Relaxed structures: CdSe/Zn0.5625Cd0.4375Se0.8125Te0.1875 on Zn0.125Cd0.875Se(001)

Each layer is strained to the substrate's lattice, and an alloy is one quasirandom cell.

Bulk Zn0.5625Cd0.4375Se0.8125Te0.1875, strained in its (001) plane (7 Cd, 13 Se, 3 Te and 9 Zn atoms), relaxed in r2SCAN+rVV10:
32
Lattice="8.5659 0 0 0 8.5659 0 0 0 11.4993" pbc="T T T"
Zn 0.138 8.542 0.682
Zn 4.132 8.54 0.705
Zn 0.073 4.348 0.782
Cd 4.221 4.324 0.805
Te 6.428 8.462 1.997
Se 6.548 4.423 2.132
Se 2.12 8.55 2.146
Se 2.015 4.293 2.285
Zn 2.033 2.099 3.48
Zn 2.115 6.457 3.535
Cd 6.536 2.192 3.564
Zn 6.452 6.408 3.595
Se 4.256 6.493 4.847
Se 0.027 6.501 4.891
Se 0.153 2.037 5.044
Te 4.149 2.083 5.005
Zn 0.127 8.492 6.339
Cd 0.051 4.323 6.423
Zn 4.15 8.419 6.39
Cd 4.245 4.432 6.513
Te 6.441 8.534 7.72
Se 2.116 8.406 7.823
Se 6.452 4.293 7.951
Se 2.119 4.407 8.056
Cd 2.114 2.07 9.316
Zn 2.103 6.462 9.374
Cd 6.452 2.138 9.476
Cd 6.457 6.412 9.521
Se 4.118 6.522 10.796
Se 4.23 2.056 10.908
Se 0.164 6.423 10.888
Se 0.055 2.176 11.001

A superlattice of the two layers (33 Cd, 43 Se, 5 Te and 15 Zn atoms), relaxed in r2SCAN:
96
Lattice="8.5659 0 0 0 8.5659 0 0 0 35.8532" pbc="T T T"
Cd 0.039 4.32 0.723
Cd 0.017 8.527 0.72
Cd 4.26 4.394 0.791
Cd 4.284 8.44 0.751
Se 2.129 4.319 2.345
Se 6.45 4.305 2.276
Se 2.14 8.526 2.309
Se 6.442 8.539 2.28
Cd 2.146 2.129 3.836
Cd 6.426 2.141 3.819
Cd 2.128 6.433 3.915
Cd 6.444 6.42 3.873
Se 4.291 2.138 5.389
Se 8.563 2.137 5.392
Se 4.298 6.424 5.422
Se 8.556 6.425 5.455
Cd 4.286 0.007 6.966
Cd 8.564 0.016 6.981
Cd 4.285 4.272 6.963
Cd 8.565 4.263 6.977
Se 2.146 0.001 8.528
Se 6.419 0.002 8.528
Se 2.147 4.277 8.524
Se 6.419 4.278 8.524
Cd 2.146 2.141 10.087
Cd 6.416 2.14 10.08
Cd 2.145 6.42 10.084
Cd 6.416 6.422 10.078
Se 4.286 2.14 11.644
Se 8.558 2.148 11.626
Se 4.285 6.426 11.65
Se 8.559 6.418 11.631
Cd 4.288 0.004 13.209
Cd 8.556 0.003 13.172
Cd 4.3 4.278 13.202
Cd 8.542 4.28 13.194
Se 2.121 0.022 14.73
Se 2.135 4.263 14.719
Se 6.44 0.012 14.76
Se 6.423 4.273 14.792
Cd 2.12 6.417 16.235
Cd 2.101 2.152 16.312
Cd 6.441 6.441 16.321
Cd 6.453 2.127 16.362
Se 4.239 6.508 17.801
Se 4.252 2.056 17.851
Se 0.04 6.402 17.864
Se 0.018 2.187 17.956
Zn 0.11 8.542 19.139
Zn 4.145 8.547 19.173
Cd 4.251 4.299 19.29
Zn 0.022 4.35 19.275
Te 6.425 8.482 20.502
Se 2.111 8.546 20.587
Se 2.008 4.292 20.728
Se 6.541 4.411 20.671
Zn 2.028 2.098 21.947
Zn 2.108 6.453 22.003
Cd 6.535 2.186 22.097
Zn 6.446 6.419 22.093
Se 4.241 6.493 23.338
Se 0.033 6.501 23.382
Se 0.17 2.04 23.542
Te 4.128 2.085 23.499
Zn 0.134 8.491 24.834
Cd 0.053 4.327 24.932
Zn 4.144 8.422 24.882
Cd 4.242 4.432 25.015
Te 6.441 8.538 26.211
Se 2.117 8.409 26.327
Se 6.45 4.292 26.46
Se 2.121 4.409 26.571
Cd 2.115 2.068 27.835
Zn 2.105 6.471 27.886
Cd 6.454 2.13 27.99
Cd 6.456 6.423 28.025
Se 4.118 6.538 29.311
Se 4.231 2.044 29.43
Se 0.167 6.44 29.399
Se 0.057 2.164 29.525
Zn 0.141 8.539 30.738
Cd 4.214 4.328 30.803
Zn 0.085 4.357 30.781
Zn 4.133 8.538 30.751
Se 6.551 4.438 32.096
Te 6.431 8.442 32.057
Se 2.122 8.55 32.219
Se 2.018 4.304 32.296
Zn 2.034 2.128 33.523
Cd 6.559 2.228 33.536
Zn 2.119 6.437 33.615
Zn 6.452 6.359 33.64
Se 4.28 6.396 34.903
Te 4.192 2.156 35.005
Se 0.009 6.421 34.957
Se 0.132 2.143 35.064
